Relaxed crystal structures

Li4SrPt (Pmma), relaxed in r2SCAN:
{"group": "Pmma", "cell": {"a": 7.933, "b": 4.324, "c": 7.823}, "sites": [["Li", "2a", 0, 0, 0], ["Li", "2f", 0.25, 0.5, 0.0113], ["Li", "4j", 0.0774, 0.5, 0.7246], ["Sr", "2e", 0.25, 0, 0.4084], ["Pt", "2e", 0.25, 0, 0.7937]]}

SrAg4Cd (Cmmm), relaxed in r2SCAN:
{"group": "Cmmm", "cell": {"a": 5.766, "b": 10.004, "c": 4.629}, "sites": [["Sr", "2a", 0, 0, 0], ["Ag", "4i", 0, 0.3315, 0], ["Ag", "4f", 0.25, 0.25, 0.5], ["Cd", "2c", 0.5, 0, 0.5]]}

SrAg4Cd (P-6m2), relaxed in PBEsol:
{"group": "P-6m2", "cell": {"a": 5.727, "c": 4.539}, "sites": [["Sr", "1a", 0, 0, 0], ["Ag", "1c", "1/3", "2/3", 0], ["Ag", "3k", 0.4989, 0.5011, 0.5], ["Cd", "1e", "2/3", "1/3", 0]]}

SrRhAl4 (Pmma), relaxed in r2SCAN:
{"group": "Pmma", "cell": {"a": 7.92, "b": 4.099, "c": 7.299}, "sites": [["Sr", "2e", 0.25, 0, 0.3947], ["Rh", "2e", 0.25, 0, 0.8238], ["Al", "2a", 0, 0, 0], ["Al", "2f", 0.25, 0.5, 0.0513], ["Al", "4j", 0.0676, 0.5, 0.724]]}

SrPdAl4 (Pmma), relaxed in r2SCAN:
{"group": "Pmma", "cell": {"a": 7.834, "b": 4.146, "c": 7.426}, "sites": [["Sr", "2e", 0.25, 0, 0.3988], ["Pd", "2e", 0.25, 0, 0.818], ["Al", "2a", 0, 0, 0], ["Al", "2f", 0.25, 0.5, 0.0571], ["Al", "4j", 0.0622, 0.5, 0.7275]]}

LiSrTl4 (Cmcm), relaxed in r2SCAN:
{"group": "Cmcm", "cell": {"a": 4.718, "b": 18.182, "c": 7.672}, "sites": [["Li", "4c", 0, 0.2709, 0.25], ["Sr", "4c", 0, 0.62, 0.25], ["Tl", "4a", 0, 0, 0], ["Tl", "4c", 0, 0.4266, 0.25], ["Tl", "8f", 0, 0.1833, 0.5504]]}

LiSrIn4 (Immm), relaxed in r2SCAN:
{"group": "Immm", "cell": {"a": 4.714, "b": 7.801, "c": 8.883}, "sites": [["Li", "2a", 0, 0, 0], ["Sr", "2d", 0.5, 0, 0.5], ["In", "8l", 0, 0.3047, 0.3373]]}

LiSrIn4 (Cmcm), relaxed in r2SCAN:
{"group": "Cmcm", "cell": {"a": 4.604, "b": 17.527, "c": 7.601}, "sites": [["Li", "4c", 0, 0.2681, 0.25], ["Sr", "4c", 0, 0.6193, 0.25], ["In", "4a", 0, 0, 0], ["In", "4c", 0, 0.4265, 0.25], ["In", "8f", 0, 0.1814, 0.556]]}
